Relaxed structures: amorphous SiO2/HfO2 with an oxide layer of 75% Ag and 25% Ba

Each slab has the added oxide between SiO2 below and HfO2 above. Learned potentials melted, quenched and relaxed it. DFT then relaxed only its middle, for up to 12 steps.

A slab (Ag6Ba2Hf24O101Si24), relaxed in r2SCAN:
157
Lattice="10.5 0 0 0 10.5 0 0 0 29" pbc="T T F"
O 8.869 8.301 5.365
O 10.175 5.834 5.486
O 0.759 0.532 5.623
O 6.502 7.397 5.612
O 6.655 10.052 5.615
O 0.396 3.266 5.668
O 6.299 2.237 5.752
O 8.28 4 5.767
O 0.887 8.255 5.927
Si 7.415 8.677 6.01
Si 10.03 7.358 6.053
Si 9.808 4.388 6.161
O 5.803 4.938 6.165
Si 6.811 3.659 6.358
Si 0.844 1.93 6.473
Si 6.358 0.833 6.596
Si 0.954 9.727 6.608
Si 6.037 6.415 6.808
O 2.39 1.992 7.036
O 4.859 0.7 7.313
O 2.43 9.941 7.276
O 4.779 7.23 7.45
O 7.738 0.859 7.495
O 9.678 7.114 7.616
O 10.159 9.803 7.63
Si 3.263 0.778 7.747
O 10.222 1.77 7.673
O 7.6 8.695 7.652
O 9.866 4.404 7.776
O 6.827 3.411 7.955
O 7.197 6.24 7.966
Si 9.21 0.554 8.142
Si 8.287 7.394 8.385
O 2.878 5.903 8.517
O 4.265 3.652 8.774
Si 3.914 7.117 8.793
O 1.626 3.779 9.248
Si 0.109 4.386 9.18
O 2.981 1.007 9.336
Si 5.91 3.268 9.291
Si 3.045 4.522 9.353
O 2.962 8.253 9.491
O 8.876 0.52 9.708
O 0.248 5.857 9.816
O 5.058 6.782 9.892
O 8.588 7.459 9.95
O 6.51 1.907 10.062
O 9.67 3.462 10.079
O 6.144 4.417 10.416
Si 9.976 6.98 10.67
O 0.453 8.282 10.713
Si 2.324 1.039 10.826
Si 7.752 1.044 10.807
O 3.573 4.898 10.884
Si 5.109 5.558 10.919
Si 2.118 8.425 10.911
O 0.876 1.746 11.143
O 2.179 10.012 11.313
Si 10.088 2.723 11.449
O 7.385 10.256 11.688
O 3.419 1.78 11.757
O 8.707 1.954 11.823
O 9.59 6.401 12.099
O 2.547 7.522 12.133
O 5.577 6.057 12.346
O 10.471 3.87 12.534
Ag 9.64 9.541 12.462
O 5.07 8.763 12.832
O 5.648 1.089 13.179
Si 4.167 1.688 13.187
Si 9.761 5.24 13.262
Si 5.506 7.312 13.414
Ag 6.43 3.81 13.543
Ba 2.536 5.273 13.568
Hf 6.63 9.876 13.621
Ag 2.949 9.293 13.741
O 4.326 3.204 13.809
O 8.276 4.861 13.761
O 7 7.752 13.919
O 3.315 1.026 14.417
O 0.243 5.732 14.379
O 8.53 10.262 14.437
O 4.496 6.68 14.494
Ag 8.66 3.541 15.344
Ag 7.677 6.508 15.581
O 5.836 9.884 15.589
Hf 4.075 2.486 15.803
Ag 3.767 7.819 16.014
O 2.731 3.79 16.175
Hf 8.869 0.275 16.32
O 5.667 3.534 16.319
O 9.146 2.106 16.707
O 0.004 10.147 17.199
O 4.155 1.097 17.383
Hf 5.364 9.902 17.471
O 7.356 0.105 17.674
O 4.165 5.911 17.737
O 7.353 5.974 17.654
O 0.716 5.367 17.835
O 3.755 8.761 17.896
Hf 5.934 4.519 18.011
Hf 2.564 4.574 18.02
O 1.932 2.856 18.803
O 7.214 3.14 18.778
O 4.34 3.535 18.848
Ba 9.951 3.3 18.899
O 6.011 8.355 18.88
O 9.368 8.203 19.068
O 1.545 8.276 19.079
Hf 0.353 9.835 19.075
Hf 4.11 7.252 19.209
Hf 7.328 1.3 19.302
Hf 3.526 1.734 19.253
Hf 0.388 6.705 19.263
Hf 7.58 7.125 19.258
O 5.489 0.613 19.665
O 2.049 0.375 19.752
O 9.187 0.562 19.755
O 9.122 5.707 19.825
O 2.339 5.855 19.771
O 5.748 5.909 19.779
O 0.38 1.78 21.401
O 3.883 1.776 21.401
O 7.388 1.78 21.405
O 0.384 7.031 21.413
O 3.886 7.026 21.41
O 7.391 7.029 21.409
O 0.387 4.504 21.609
O 3.883 4.5 21.599
O 7.388 4.503 21.604
O 3.889 9.749 21.595
O 0.388 9.751 21.601
O 7.392 9.751 21.599
Hf 2.138 0.366 21.881
Hf 5.64 0.367 21.884
Hf 9.139 0.37 21.887
Hf 2.136 5.618 21.897
Hf 5.636 5.617 21.89
Hf 9.138 5.62 21.898
Hf 0.385 3.028 22.991
Hf 3.884 3.028 22.986
Hf 7.386 3.031 22.991
Hf 0.388 8.284 22.996
Hf 3.889 8.282 22.991
Hf 7.39 8.283 22.992
O 2.134 1.735 23.352
O 5.635 1.736 23.357
O 9.136 1.738 23.362
O 2.138 4.177 23.424
O 5.632 4.177 23.414
O 9.135 4.179 23.423
O 2.138 6.989 23.367
O 5.641 6.987 23.362
O 9.137 6.99 23.371
O 2.141 9.432 23.415
O 5.639 9.429 23.413
O 9.139 9.434 23.419

A slab (Ag6Ba2Hf24O101Si24), relaxed in r2SCAN:
157
Lattice="10.5 0 0 0 10.5 0 0 0 29" pbc="T T F"
O 4.819 0.511 5.411
O 2.461 5.691 5.575
O 5.513 8.206 5.563
O 2.208 0.648 5.739
O 7.657 6.452 5.716
O 1.726 8.403 5.678
O 7.354 10.024 5.679
O 10.147 10.12 5.651
O 3.628 3.132 5.765
O 5.112 5.533 5.752
O 10.402 6.494 5.945
Si 5.764 9.775 6.006
Si 3.611 1.467 6.088
Si 3.704 4.766 6.178
Si 6.106 6.777 6.155
Si 1.471 6.856 6.213
Si 1.202 9.896 6.158
Si 8.765 9.824 6.496
Si 8.962 6.721 6.687
O 8.879 8.307 7.092
O 5.441 9.821 7.613
O 8.666 0.412 7.685
O 3.866 1.414 7.688
O 8.414 3.063 7.833
O 3.632 4.993 7.798
O 1.766 6.825 7.822
O 6.324 6.992 7.76
O 1.096 9.805 7.762
O 8.94 5.704 7.967
Si 5.03 0.634 8.505
Si 7.987 1.631 8.482
O 6.371 1.542 8.555
Si 3.048 6.274 8.643
Si 8.961 4.293 8.763
O 4.09 7.516 8.841
Si 5.642 7.877 8.906
O 0.04 3.918 9.124
Si 0.918 0.045 9.198
O 0.161 1.458 9.162
O 2.405 0.429 9.588
O 7.78 4.422 9.798
O 4.74 0.008 9.97
O 8.197 1.537 10.105
O 6.444 8.38 10.106
Si 0.392 2.735 10.17
O 3.117 5.677 10.168
O 0.302 9.694 10.435
O 1.885 2.845 10.681
Si 3.325 10.469 10.806
O 5.775 5.456 11.084
Ag 8.278 9.648 11.082
Si 7.285 4.862 11.254
O 2.667 9.068 11.344
Si 4.157 5.254 11.423
O 9.905 2.777 11.451
O 0.303 7.425 11.495
Si 8.385 2.178 11.626
O 4.031 3.664 11.717
O 8.327 5.988 11.703
Si 1.027 8.886 11.713
O 3.412 1.091 11.943
Si 2.824 2.623 11.997
O 7.396 3.441 12.049
Si 9.451 6.967 12.409
O 8.193 1.01 12.673
O 3.865 6.163 12.7
O 8.637 8.25 12.838
Ag 1.806 5.923 13.035
Ba 6.028 8.091 12.976
O 0.814 9.424 13.205
O 2.017 2.82 13.342
O 10.207 5.971 13.463
Ag 9.404 0.836 14.383
O 3.206 8.629 14.604
O 5.534 10.03 14.573
Ag 7.489 2.831 14.816
O 6.221 6.529 14.925
Hf 1.384 9.334 15.2
O 2.995 0.494 15.258
Hf 2.234 2.466 15.328
O 8.281 4.814 15.293
Si 4.137 9.809 15.303
O 3.798 3.51 15.543
Hf 10.106 5.733 15.466
O 0.526 0.735 15.728
Ba 3.853 6.145 15.668
O 0.912 7.355 15.733
O 0.842 4.027 15.783
O 8.72 7.16 15.847
Si 7.441 6.147 15.876
Ag 6.768 0.517 16.065
Ag 5.473 3.028 16.762
O 4.234 9.27 16.819
O 7.343 2.154 17.323
O 1.22 9.306 17.342
O 7.029 5.838 17.417
O 2.118 2.3 17.475
O 2.145 5.746 17.637
O 9.995 5.519 17.752
O 6.786 9.269 17.796
Hf 0.68 0.717 17.942
Hf 0.9 4.022 17.901
Hf 0.797 7.414 18.015
O 10.084 2.599 18.338
O 9.406 0.196 18.563
Hf 5.01 9.206 18.595
O 4.433 7.277 18.744
O 4.303 3.952 18.849
O 4.455 0.625 18.927
O 9.519 7.712 18.864
Hf 8.182 5.922 19.024
Hf 8.211 2.127 19.052
Hf 3.363 2.18 19.242
Hf 8.185 9.249 19.208
Hf 3.392 5.727 19.273
O 1.743 0.793 19.594
O 7.613 4.033 19.58
O 1.839 4.007 19.668
O 1.807 7.276 19.658
O 7.106 7.484 19.729
O 7.167 0.503 19.762
O 3.13 2.251 21.303
O 8.382 2.252 21.32
O 3.125 5.75 21.302
O 8.377 5.755 21.32
O 3.131 9.264 21.304
O 8.386 9.261 21.321
O 0.6 2.252 21.507
O 5.856 2.254 21.513
O 0.597 5.751 21.503
O 5.852 5.755 21.506
O 0.603 9.253 21.508
O 5.857 9.256 21.512
Hf 1.717 0.504 21.789
Hf 6.972 0.505 21.806
Hf 1.713 4.002 21.786
Hf 6.968 4.004 21.802
Hf 1.712 7.502 21.785
Hf 6.967 7.505 21.803
Hf 9.634 2.249 22.903
Hf 4.377 2.253 22.893
Hf 9.631 5.75 22.902
Hf 4.375 5.753 22.891
Hf 4.38 9.257 22.891
Hf 9.636 9.252 22.904
O 0.283 0.501 23.324
O 3.086 0.508 23.264
O 5.526 0.504 23.325
O 8.34 0.504 23.282
O 0.279 4 23.321
O 3.082 4.005 23.26
O 5.522 4.006 23.321
O 8.336 4.003 23.276
O 0.279 7.498 23.319
O 3.083 7.506 23.254
O 5.522 7.504 23.322
O 8.337 7.504 23.277

A slab (Ag6Ba2Hf24O101Si24), relaxed in r2SCAN:
157
Lattice="10.5 0 0 0 10.5 0 0 0 29" pbc="T T F"
O 3.032 5.545 5.314
O 1.016 7.548 5.348
O 3.666 2.724 5.391
O 10.329 9.98 5.539
O 8.821 7.913 5.615
O 6.169 8.656 5.739
O 4.324 0.111 5.775
O 1.853 0.997 5.922
O 9.912 2.078 6.035
O 6.963 6.157 5.979
Si 2.386 6.914 5.996
O 3.54 8.05 5.976
Si 10.304 8.427 6.017
Si 3.625 4.202 6.08
Si 3.38 1.358 6.242
Si 7.364 7.682 6.282
Si 4.714 9.126 6.32
Si 0.332 0.782 6.358
O 5.187 4.408 6.448
O 7.902 3.769 6.467
O 10.488 4.592 6.759
Si 6.7 4.818 6.825
Si 9.413 3.357 6.903
O 2.556 3.998 7.304
O 1.871 6.428 7.48
O 10.494 8.426 7.647
Si 1.29 4.928 7.715
O 3.558 1.579 7.849
O 7.48 7.823 7.882
O 4.841 9.188 7.921
O 0.295 0.471 7.961
O 6.757 5.049 8.436
O 9.469 2.91 8.463
Si 10.331 9.633 8.737
O 4.723 3.605 9.063
O 8.762 9.661 9.09
Si 4.204 2.014 9.25
O 0.92 4.565 9.253
Si 7.83 8.373 9.33
Si 5.143 9.701 9.437
O 5.343 0.847 9.498
Si 5.861 4.551 9.685
Si 10.167 3.591 9.75
O 6.505 9.002 9.995
O 0.53 9.971 10.178
O 8.563 7.279 10.262
O 3.139 1.946 10.441
O 3.972 9.199 10.415
O 9.156 4.609 10.487
O 0.194 2.338 10.575
O 5.386 5.811 10.633
O 6.549 3.828 11.024
Si 0.152 0.773 11.175
Si 9.067 6.054 11.295
Ag 7.782 2.119 11.545
O 9.184 0.568 11.766
Si 2.87 1.545 12.037
Si 6.225 5.231 12
Ba 2.505 5.397 11.975
O 10.393 6.368 12.057
Si 4.03 9.183 12.078
O 1.391 0.898 12.193
O 7.676 5.92 12.218
O 3.848 0.3 12.449
O 2.803 8.267 12.62
O 5.424 8.752 12.692
O 3.128 2.869 12.88
Ba 7.875 9.153 12.868
O 5.264 5.013 13.214
Ag 5.105 2.495 13.861
O 2.083 6.077 14.344
O 0.472 9.438 14.279
O 6.62 0.947 14.416
Hf 1.912 8.116 14.46
Ag 4.864 10.187 14.735
O 9.464 1.018 15.223
Ag 4.742 5.142 15.37
O 8.172 8.762 15.379
O 7.399 6.231 15.563
Ag 0.838 2.134 15.65
O 9.611 4.715 15.671
O 3.446 8.586 15.652
Hf 0.948 5.472 15.866
Hf 7.675 1.395 15.962
O 0.571 7.472 15.974
Hf 10.027 9.613 15.998
O 7.261 3.481 16.051
O 2.247 3.773 16.162
Si 8.107 4.902 16.175
Si 7.426 7.711 16.35
O 5.854 8.066 16.578
Si 4.348 8.571 17.024
O 0.959 10.44 17.098
O 8.527 0.088 17.37
O 4.414 10.095 17.536
O 6.382 1.53 17.692
O 4.783 4.93 17.653
O 8.34 7.599 17.69
O 7.865 5.042 17.783
O 1.389 5.43 17.807
Hf 2.779 3.799 18.105
O 3.746 7.554 18.136
Hf 6.357 3.528 18.183
O 1.693 2.254 18.676
O 4.456 2.713 18.818
Hf 1.174 0.007 19.018
Ag 10.23 3.082 18.964
O 0.996 8.456 19.022
Hf 4.702 0.737 19.132
O 8.1 2.759 19.052
Hf 8.082 0.793 19.189
Hf 4.778 6.296 19.305
Hf 7.966 6.424 19.297
Hf 1.168 6.608 19.41
O 6.309 7.48 19.459
O 9.842 0.027 19.839
O 6.396 4.938 19.805
O 2.907 5.287 19.793
O 9.901 5.711 19.758
O 3.01 10.401 19.84
O 6.392 10.454 19.854
O 1.151 1.158 21.49
O 4.658 1.16 21.485
O 8.161 1.154 21.494
O 1.147 6.406 21.49
O 4.657 6.405 21.486
O 8.153 6.404 21.49
O 1.152 3.881 21.679
O 4.654 3.884 21.679
O 8.152 3.877 21.679
O 1.156 9.133 21.682
O 4.66 9.135 21.67
O 8.162 9.13 21.681
Hf 2.902 5.001 21.972
Hf 6.406 5.002 21.973
Hf 9.901 5 21.972
Hf 2.909 10.253 21.968
Hf 6.412 10.253 21.968
Hf 9.909 10.253 21.979
Hf 1.154 2.417 23.071
Hf 4.656 2.418 23.069
Hf 8.154 2.416 23.075
Hf 1.153 7.667 23.071
Hf 4.655 7.67 23.063
Hf 8.155 7.665 23.072
O 2.91 1.129 23.436
O 6.406 1.129 23.438
O 2.903 6.381 23.436
O 6.406 6.379 23.442
O 9.903 6.376 23.442
O 9.909 1.128 23.451
O 2.903 3.57 23.499
O 6.404 3.57 23.503
O 9.902 3.568 23.5
O 2.909 8.82 23.493
O 6.404 8.821 23.494
O 9.906 8.818 23.507

A slab (Ag6Ba2Hf24O101Si24), relaxed in r2SCAN:
157
Lattice="10.5 0 0 0 10.5 0 0 0 29" pbc="T T F"
O 9.397 2.346 5.369
O 0.727 4.237 5.402
O 8.346 4.826 5.376
O 1.41 1.772 5.838
Si 9.644 3.925 5.771
O 10.32 10.194 5.86
O 3.377 3.662 6.046
O 6.551 6.678 5.982
Si 10.37 1.303 6.155
Si 1.814 3.294 6.249
O 2.364 9.515 6.364
Si 7.235 5.285 6.492
O 6.019 4.172 6.637
O 4.699 8.564 6.588
Si 0.819 9.331 6.814
O 4.219 6.012 6.907
Si 4.443 4.417 7.03
Si 5.361 7.169 6.974
O 0.429 7.787 7.143
O 9.6 4.135 7.357
Si 3.451 9.07 7.492
O 9.992 1.498 7.736
O 1.483 3.366 7.847
O 7.773 5.666 8.002
O 2.749 7.837 8.329
O 0.869 9.965 8.315
Si 0.24 4.218 8.476
Si 1.226 7.245 8.491
O 5.928 7.349 8.502
O 4.053 10.207 8.495
O 4.112 3.984 8.555
O 0.948 5.666 8.587
Ag 3.029 1.625 8.904
Si 10.428 0.563 8.99
Ag 5.784 0.579 9.228
Si 6.861 6.235 9.249
O 10.045 3.739 9.785
O 0.516 7.788 9.817
O 9.171 0.258 9.926
O 7.153 1.881 9.987
O 5.884 5.169 10.015
O 0.989 1.159 10.113
Si 4.502 4.32 10.109
O 7.748 6.967 10.385
O 3.286 5.126 10.837
Si 8.301 1.315 10.896
O 4.618 2.912 10.873
Ag 6.559 8.99 11.088
Si 9.897 3.886 11.378
Si 0.667 7.974 11.405
Si 1.379 0.579 11.657
O 2.954 1.052 11.677
O 9.081 2.542 11.694
O 1.35 9.406 11.667
O 0.938 4.191 11.83
O 9.021 5.177 11.791
Si 8.44 6.695 11.892
Si 2.146 5.266 12.001
O 1.66 6.806 11.983
O 9.669 7.772 11.998
O 7.903 0.306 12.116
Si 4.249 1.898 12.099
O 5.42 0.864 12.375
O 0.503 1.07 12.836
O 7.348 6.873 13.021
Si 6.708 0.388 13.228
O 4.096 2.784 13.428
O 2.786 4.994 13.467
O 6.479 9.348 13.583
Si 3.067 3.621 14.35
O 7.109 1.465 14.365
Ag 10.047 3.513 14.391
Ag 6.981 4.46 14.398
O 1.728 2.796 14.659
O 0.321 7.295 14.916
Hf 6.535 7.73 14.873
Ba 10.421 10.004 14.869
Ba 2.908 7.402 15.082
O 5.479 6.046 15.22
O 8.966 5.29 15.321
Si 9.577 6.757 15.714
O 8.321 7.869 15.725
O 3.62 3.92 15.834
O 5.178 8.79 15.855
Si 7.332 1.589 16.011
O 2.157 9.501 16.065
O 7.694 3.146 16.296
O 8.463 0.52 16.42
O 5.987 1.143 16.756
Hf 1.726 2.726 16.772
O 0.102 3.76 16.831
Hf 4.981 5.054 17.105
O 0.579 1.159 17.317
O 9.913 6.38 17.302
O 3.479 6.249 17.354
O 3.272 1.038 17.451
Hf 8.798 4.545 17.483
Hf 4.985 10.029 17.465
O 6.929 5.65 17.568
O 10.292 9.045 17.641
Hf 1.738 9.888 17.931
Hf 8.525 9.791 18.119
O 6.625 8.889 18.156
O 4.712 3.518 18.371
O 3.632 8.904 18.401
O 1.852 3.077 18.758
O 8.975 3.198 18.907
Ag 6.745 2.662 19.112
Hf 7.038 7.028 19.134
Hf 10.393 7.251 19.13
Hf 0.033 2.027 19.174
Hf 3.642 2.014 19.188
Hf 3.18 7.085 19.179
O 1.526 8.361 19.328
O 5.042 0.581 19.446
O 8.989 0.585 19.488
O 8.703 5.785 19.506
O 5.151 6.252 19.51
O 8.669 8.28 19.485
O 1.72 0.67 19.645
O 1.566 5.902 19.592
O 3.439 1.793 21.23
O 6.939 1.795 21.231
O 10.433 1.797 21.233
O 3.439 7.045 21.242
O 6.94 7.047 21.244
O 10.432 7.049 21.245
O 3.442 4.52 21.434
O 6.943 4.52 21.436
O 10.442 4.522 21.438
O 3.441 9.767 21.428
O 6.942 9.767 21.431
O 10.44 9.769 21.431
Hf 1.691 0.383 21.713
Hf 5.192 0.382 21.714
Hf 8.69 0.385 21.716
Hf 1.691 5.635 21.728
Hf 5.193 5.634 21.727
Hf 8.691 5.638 21.731
Hf 3.442 3.045 22.816
Hf 6.942 3.044 22.819
Hf 10.441 3.046 22.82
Hf 3.441 8.3 22.823
Hf 6.941 8.3 22.825
Hf 10.44 8.302 22.826
O 1.69 1.752 23.184
O 5.191 1.751 23.186
O 8.689 1.752 23.191
O 5.191 4.191 23.249
O 1.688 7.006 23.198
O 5.19 7.005 23.199
O 8.688 7.006 23.206
O 1.692 9.447 23.244
O 5.19 9.447 23.245
O 8.691 9.449 23.247
O 1.695 4.192 23.25
O 8.693 4.193 23.252

A slab (Ag6Ba2Hf24O101Si24), relaxed in r2SCAN:
157
Lattice="10.5 0 0 0 10.5 0 0 0 29" pbc="T T F"
O 9.19 0.723 5.294
O 6.332 1.3 5.273
O 3.861 0.31 5.436
O 1.359 10.039 5.52
O 3.289 8.157 5.7
O 3.444 5.372 5.853
Si 7.74 1.018 6.047
Si 4.929 1.329 6.127
Si 2.856 9.693 6.082
Si 10.483 0.13 6.165
O 4.402 2.863 6.207
Si 3.821 6.833 6.479
O 5.456 6.79 6.496
Si 3.469 4.04 6.802
O 7.414 4.981 6.766
O 7.447 10.14 6.829
O 1.947 3.514 6.852
O 8.003 7.577 6.862
O 0.426 1.409 7.035
O 7.867 2.301 7.034
O 9.841 3.925 7
O 9.927 9.384 7.038
Si 6.879 6.454 7.191
Si 0.567 2.962 7.426
Si 8.284 3.799 7.462
Si 8.409 9.022 7.467
O 5.157 0.792 7.66
O 3.045 9.826 7.713
O 3.082 6.84 7.957
O 3.98 4.497 8.307
O 5.314 8.679 8.48
Si 4.472 10.071 8.486
O 6.716 6.516 8.81
O 0.556 2.949 9.044
O 8.104 3.951 9.054
Si 3.342 5.742 9.097
O 8.279 9.181 9.059
Si 5.661 7.48 9.566
O 2.066 5.119 9.841
O 4.101 0.094 9.952
O 2.924 2.583 10.08
Si 1.619 3.554 10.122
O 4.407 6.511 10.051
Si 9.086 8.99 10.477
Si 7.71 3.874 10.644
O 0.041 9.665 10.559
Si 3.358 1.219 10.85
O 9.234 7.401 10.808
O 6.133 8.087 10.951
O 6.373 3.072 11.066
O 7.553 5.395 11.186
O 2.003 0.652 11.516
O 8.957 3.237 11.506
O 1 3.669 11.592
O 8.091 9.63 11.63
Si 1.162 9.752 11.793
Si 8.582 6.406 11.915
O 4.412 1.569 12.008
O 2.127 8.541 12.031
Si 6.891 8.695 12.274
Si 5.562 2.689 12.486
Si 10.137 3.895 12.459
O 9.732 5.495 12.621
Ba 3.991 6.932 12.788
O 7.682 7.36 12.902
Ag 8.634 1.217 12.996
O 4.752 3.915 13.129
O 0.254 10.157 13.109
O 5.837 9.296 13.254
O 6.518 1.88 13.495
O 10.407 3.22 13.87
Ag 4.139 0.241 13.982
Ag 1.867 2.105 13.954
O 2.811 6.124 14.768
Hf 10.336 9.663 14.963
Ag 6.59 0.429 15.133
O 9.263 8.095 15.109
Ag 4.253 3.081 15.165
O 5.619 7.09 15.158
O 9.165 0.661 15.46
Hf 7.419 7.506 15.823
Ba 0.485 5.144 15.922
O 8.111 5.539 16.021
O 1.496 9.723 16.018
O 7.822 2.89 16.052
Hf 4.121 6.12 16.136
O 5.647 4.521 16.227
Ag 2.758 0.954 16.418
Si 8.896 1.786 16.603
Si 7.201 4.323 16.589
O 7.02 9.387 16.58
O 10.289 2.452 17.023
O 3.085 4.543 16.972
O 3.401 7.534 17.368
O 3.997 2.13 17.686
O 0.491 7.483 17.8
O 8.156 1.079 17.898
O 7.289 7.303 17.852
Hf 1.625 9.204 18.074
O 7.309 4.189 18.256
O 0.542 4.445 18.499
O 0.957 0.492 18.586
Hf 7.19 9.345 18.638
O 3.516 9.848 18.63
Hf 3.691 4.173 18.783
Hf 0.407 2.487 18.983
O 5.107 5.704 18.979
O 6.038 0.529 19.283
Hf 7.239 2.284 19.271
Hf 3.885 7.363 19.276
Hf 4.088 1.074 19.358
Hf 7.241 6.14 19.415
Hf 0.533 6.27 19.357
O 2.577 5.693 19.499
O 2.353 2.811 19.719
O 9.093 5.859 19.695
O 5.73 8.25 19.743
O 8.714 8.812 19.679
O 9.088 2.816 19.824
O 5.358 3.019 19.767
O 1.995 8.164 19.822
O 0.329 1.796 21.406
O 3.825 1.797 21.408
O 7.328 1.796 21.407
O 0.329 7.047 21.41
O 3.826 7.046 21.411
O 7.325 7.048 21.411
O 0.326 4.318 21.599
O 3.827 4.319 21.604
O 7.327 4.319 21.602
O 0.327 9.568 21.601
O 3.83 9.571 21.6
O 7.326 9.568 21.605
Hf 2.076 3.2 21.892
Hf 5.577 3.201 21.892
Hf 9.077 3.2 21.891
Hf 5.576 8.449 21.897
Hf 2.078 8.451 21.895
Hf 9.077 8.45 21.896
Hf 0.328 0.535 22.988
Hf 3.829 0.535 22.989
Hf 7.328 0.534 22.99
Hf 0.327 5.784 22.989
Hf 3.826 5.784 22.992
Hf 7.327 5.784 22.99
O 2.076 1.824 23.364
O 5.578 1.818 23.359
O 9.077 1.82 23.36
O 2.074 4.633 23.418
O 5.578 4.629 23.421
O 9.078 4.631 23.419
O 2.077 7.075 23.367
O 5.574 7.07 23.367
O 9.077 7.071 23.364
O 2.078 9.884 23.417
O 5.576 9.878 23.426
O 9.078 9.881 23.422

A slab (Ag6Ba2Hf24O101Si24), relaxed in r2SCAN:
157
Lattice="10.5 0 0 0 10.5 0 0 0 29" pbc="T T F"
O 3.067 4.83 5.332
O 4.667 7.1 5.401
O 5.625 4.54 5.452
O 2.52 8.545 5.528
O 5.421 1.825 5.713
O 1.335 2.779 5.742
Si 4.436 5.567 5.846
O 4.965 9.688 5.845
O 0.708 10.421 5.785
O 0.04 7.7 5.862
O 9.241 5.176 5.973
Si 4.02 8.399 6.137
O 3.071 0.876 6.234
O 7.597 3.036 6.212
Si 1.106 8.886 6.245
Si 1.522 1.25 6.348
Si 5.995 3.208 6.317
Si 2.011 4.146 6.375
Si 4.64 0.647 6.479
Si 10.241 6.297 6.64
O 1.077 5.396 6.828
Si 8.636 4.002 6.942
O 4.352 5.691 7.467
O 9.753 3.099 7.683
O 2.792 3.655 7.728
O 5.402 3.393 7.842
O 3.855 8.33 7.767
O 1.115 1.322 7.893
O 1.316 8.785 7.872
O 5.012 0.699 8.063
O 7.817 4.798 8.098
O 9.558 6.74 8.06
Si 4.153 4.334 8.326
Si 10.461 2.067 8.701
Si 2.661 8.774 8.789
Si 8.626 5.834 9.028
Si 4.283 0.65 9.525
O 9.184 1.477 9.475
O 3.005 10.148 9.491
O 7.765 7.021 9.745
O 0.953 2.783 9.816
O 4.327 4.757 9.839
O 8.664 9.605 9.813
O 2.136 7.68 9.89
O 3.598 2.042 10.027
O 9.27 4.97 10.255
Ag 5.252 6.702 10.346
O 5.356 0.084 10.547
Si 8.476 8.221 10.599
Si 8.773 0.487 10.689
Si 2.247 2.591 10.782
Ag 5.967 3.976 10.905
O 10.014 7.897 11.044
Si 1.093 7.571 11.149
O 7.431 0.518 11.581
O 2.664 3.957 11.554
O 1.091 6.028 11.625
O 7.733 3.316 11.732
O 4.752 8.502 11.663
O 7.294 8.496 11.698
Si 6.197 9.808 11.731
O 9.961 0.579 11.788
Si 9.028 4.292 11.767
O 1.81 1.589 11.982
O 10.264 3.263 12.226
O 1.915 8.463 12.266
Si 2.293 5.273 12.367
Si 0.291 1.736 12.591
O 3.494 6.411 12.578
Si 3.495 8.072 12.577
Ag 6.863 6.228 12.815
O 8.967 5.371 12.957
O 5.901 10.106 13.303
Ag 7.282 2.091 13.583
O 2.03 4.913 13.928
O 5.448 4.978 13.937
O 3.711 8.727 14.056
O 0.242 1.583 14.174
Si 5.094 9.487 14.564
Hf 3.839 5.008 14.914
Ba 10.221 4.169 14.967
O 4.665 0.302 15.383
O 5.954 8.405 15.404
Ag 6.73 4.066 15.468
Ba 1.172 10.058 15.513
O 3.71 3.258 15.722
O 7.195 1.992 16.038
O 3.945 6.381 16.369
Hf 5.678 0.913 16.973
O 6.728 5.808 16.995
Hf 5.601 7.481 17.171
O 10.008 0.904 17.258
O 2.034 0.998 17.302
O 1.448 4.495 17.341
Hf 2.803 2.821 17.451
O 9.128 4.118 17.505
O 1.398 7.662 17.56
O 5.03 9.54 17.627
Hf 8.525 2.133 17.736
O 7.36 0.411 18.008
Hf 2.607 6.225 18.064
O 4.533 1.891 18.273
O 3.917 4.392 18.348
O 7.21 7.779 18.552
O 6.894 3.234 18.676
Hf 7.633 5.184 18.664
O 4.124 7.473 18.794
Hf 0.672 0.933 18.951
Hf 0.357 4.177 19.205
O 1.764 2.643 19.263
O 9.755 2.408 19.379
Hf 4.045 9.387 19.382
Hf 7.61 9.494 19.398
Ag 0.613 8.255 19.464
Hf 5.057 3.501 19.558
O 9.333 5.433 19.805
O 1.916 5.483 19.804
O 9.453 10.241 19.793
O 2.346 10.375 19.805
O 5.954 5.275 19.862
O 5.787 10.258 19.957
O 0.591 3.966 21.501
O 4.089 3.964 21.502
O 7.588 3.965 21.5
O 0.59 9.216 21.499
O 4.089 9.214 21.5
O 7.59 9.215 21.497
O 0.592 1.242 21.693
O 4.091 1.242 21.694
O 7.59 1.241 21.693
O 0.591 6.492 21.694
O 4.09 6.49 21.697
O 7.591 6.491 21.693
Hf 2.34 0.129 21.984
Hf 5.84 0.128 21.983
Hf 9.341 0.129 21.982
Hf 2.34 5.378 21.986
Hf 5.84 5.377 21.985
Hf 9.341 5.378 21.984
Hf 0.591 2.714 23.083
Hf 4.091 2.713 23.085
Hf 7.59 2.713 23.084
Hf 0.591 7.965 23.084
Hf 4.091 7.964 23.084
Hf 7.591 7.964 23.081
O 2.341 1.566 23.508
O 5.84 1.568 23.508
O 9.34 1.566 23.507
O 2.338 4.008 23.46
O 5.84 4.01 23.459
O 9.34 4.007 23.457
O 2.34 6.817 23.509
O 5.842 6.819 23.507
O 9.341 6.817 23.509
O 2.338 9.259 23.457
O 5.841 9.259 23.456
O 9.339 9.258 23.454
